Relaxed structures from a DFT study of C on Si's site next to interstitial H in SiC (P63mc); 4H polytype, on the Si site with 4 C at 1.88 to 1.89 Å

They can include metastable forms, forms that only their symmetry keeps from distorting, and reference structures, such as a clean host or a free molecule. Many lattices were held, and may come from another functional. Learned potentials proposed many of the starting structures, and made any amorphous part.

A supercell with the defect (81 C, 1 H and 79 Si atoms, charge -1), relaxed in r2SCAN:
161
Lattice="-6.1558 10.6622 0 7.6948 -2.6655 -10.0772 -12.3116 -5.3311 0" pbc="T T T"
Si -6.154 -5.322 -10.061
Si -0.007 -5.328 -10.073
Si -7.687 -2.665 -10.061
Si -4.609 -2.673 -10.057
Si -6.149 -0.006 -10.06
Si -3.087 -0.007 -10.06
Si -0.004 0.001 -10.075
Si 3.077 0.002 -10.076
Si -7.692 2.66 -10.076
C -3.071 -5.364 -8.222
C -6.149 -5.309 -8.163
C -7.679 -2.665 -8.168
C -4.581 -2.689 -8.169
C -1.511 -2.657 -8.219
C 1.551 -2.663 -8.191
C 4.625 -2.66 -8.198
C -9.237 0 -8.19
C -6.145 -0.019 -8.168
C -3.094 -0.018 -8.16
C 0.001 0 -8.187
C 3.082 0.004 -8.187
C -10.77 2.665 -8.192
C -7.686 2.653 -8.191
C -4.612 2.664 -8.196
C -1.547 2.662 -8.197
C 1.539 2.667 -8.19
C -6.154 5.329 -8.186
C -3.076 5.334 -8.197
C -0.007 5.332 -8.202
Si -4.605 -6.214 -7.557
Si -3.004 -3.6 -7.553
Si 0.009 -3.554 -7.55
Si -1.54 -0.903 -7.555
Si 1.543 -0.889 -7.556
Si 4.628 -0.876 -7.556
Si -9.231 1.778 -7.558
Si -6.149 1.764 -7.555
Si -3.085 1.761 -7.555
Si -0.004 1.775 -7.563
Si 3.083 1.781 -7.553
Si -4.614 4.441 -7.56
Si -1.544 4.439 -7.565
Si 1.533 4.444 -7.563
Si -3.067 7.114 -7.561
Si 0.004 7.11 -7.564
Si -6.114 -3.521 -7.497
Si -7.7 -0.886 -7.546
Si -4.624 -0.947 -7.495
Si -7.69 4.434 -7.55
C -2.76 -3.74 -5.797
C -7.663 -6.179 -5.662
C -9.243 -3.546 -5.66
C -10.786 -0.889 -5.666
C -7.725 -0.873 -5.653
C -1.535 -0.915 -5.664
C 1.553 -0.886 -5.661
C -3.095 1.727 -5.662
C -12.3 1.779 -5.667
C -9.234 1.778 -5.662
C -6.144 1.754 -5.661
C -0.008 1.769 -5.667
C -7.648 4.373 -5.661
C -4.595 4.43 -5.665
C -1.542 4.427 -5.667
C -10.753 4.453 -5.664
C -6.066 7.104 -5.66
C -3.034 7.118 -5.664
C -6.108 -3.416 -5.56
C -4.711 -1.013 -5.558
H -4.048 -3.003 -5.271
Si -1.489 -2.717 -5.075
Si -9.169 5.313 -5.073
Si -9.223 -5.321 -5.04
Si -6.109 -5.265 -5.03
Si -7.717 -2.641 -5.019
Si -3.109 -0.077 -5.031
Si -9.253 0.008 -5.036
Si -6.18 -0.007 -5.019
Si -0.005 -0.012 -5.045
Si -7.676 2.637 -5.037
Si -4.614 2.649 -5.04
Si -1.553 2.64 -5.042
Si -13.82 2.688 -5.04
Si -10.765 2.679 -5.042
Si 1.526 2.665 -5.041
Si -6.138 5.321 -5.05
Si -3.066 5.333 -5.041
Si -0.006 5.33 -5.041
Si -4.572 7.997 -5.037
C -4.949 -2.477 -4.896
C -4.716 -2.611 -3.284
C -9.233 -5.33 -3.151
C -10.787 -2.666 -3.152
C -12.318 0 -3.151
C -0.005 -0.004 -3.155
C -10.777 2.67 -3.15
C -1.547 2.66 -3.152
C -9.234 5.336 -3.168
C -6.151 5.329 -3.154
C -7.697 7.99 -3.171
C -7.727 -2.653 -3.136
C -9.249 0.006 -3.146
C -6.182 0.017 -3.136
C -3.085 -0.001 -3.15
C -13.844 2.671 -3.148
C -7.702 2.668 -3.146
C -4.619 2.665 -3.149
C -12.316 5.338 -3.149
C -3.075 5.332 -3.149
C -4.607 7.998 -3.145
Si -3.113 -1.791 -2.588
Si -10.78 6.256 -2.587
Si -10.777 -4.449 -2.526
Si -7.7 -4.432 -2.519
Si -12.322 -1.778 -2.519
Si -9.253 -1.772 -2.513
Si -6.19 -1.759 -2.517
Si -13.849 0.891 -2.514
Si -10.781 0.895 -2.515
Si -7.708 0.9 -2.512
Si -4.627 0.887 -2.522
Si -1.544 0.883 -2.52
Si -15.384 3.555 -2.514
Si -12.308 3.562 -2.516
Si -9.24 3.565 -2.522
Si -6.159 3.554 -2.522
Si -3.08 3.553 -2.517
Si -7.698 6.219 -2.536
Si -4.615 6.219 -2.519
Si -6.163 8.878 -2.53
C -10.773 6.24 -0.663
C -9.251 8.878 -0.665
C -10.771 -4.455 -0.637
C -12.312 -1.779 -0.625
C -9.241 -1.776 -0.625
C -6.166 -1.771 -0.621
C -13.843 0.885 -0.615
C -10.775 0.889 -0.621
C -7.694 0.895 -0.627
C -4.618 0.892 -0.627
C -1.538 0.893 -0.62
C -15.383 3.548 -0.618
C -12.311 3.556 -0.618
C -9.243 3.554 -0.618
C -6.157 3.554 -0.624
C -3.077 3.557 -0.618
C -13.852 6.222 -0.624
C -7.694 6.216 -0.634
C -4.612 6.217 -0.619
C -6.16 8.882 -0.631
Si -10.774 -2.68 -0.008
Si -9.228 0.005 -0.004
Si -6.158 0.004 0.001
Si -3.081 -0.003 -0.016
Si -12.308 5.339 -0.012
Si -9.242 5.337 -0.016
Si -6.157 5.331 -0.002
Si -10.781 8.002 -0.013
Si -7.706 7.995 -0.021
Si -4.618 7.996 -0.001
Si -6.155 10.659 -0.003
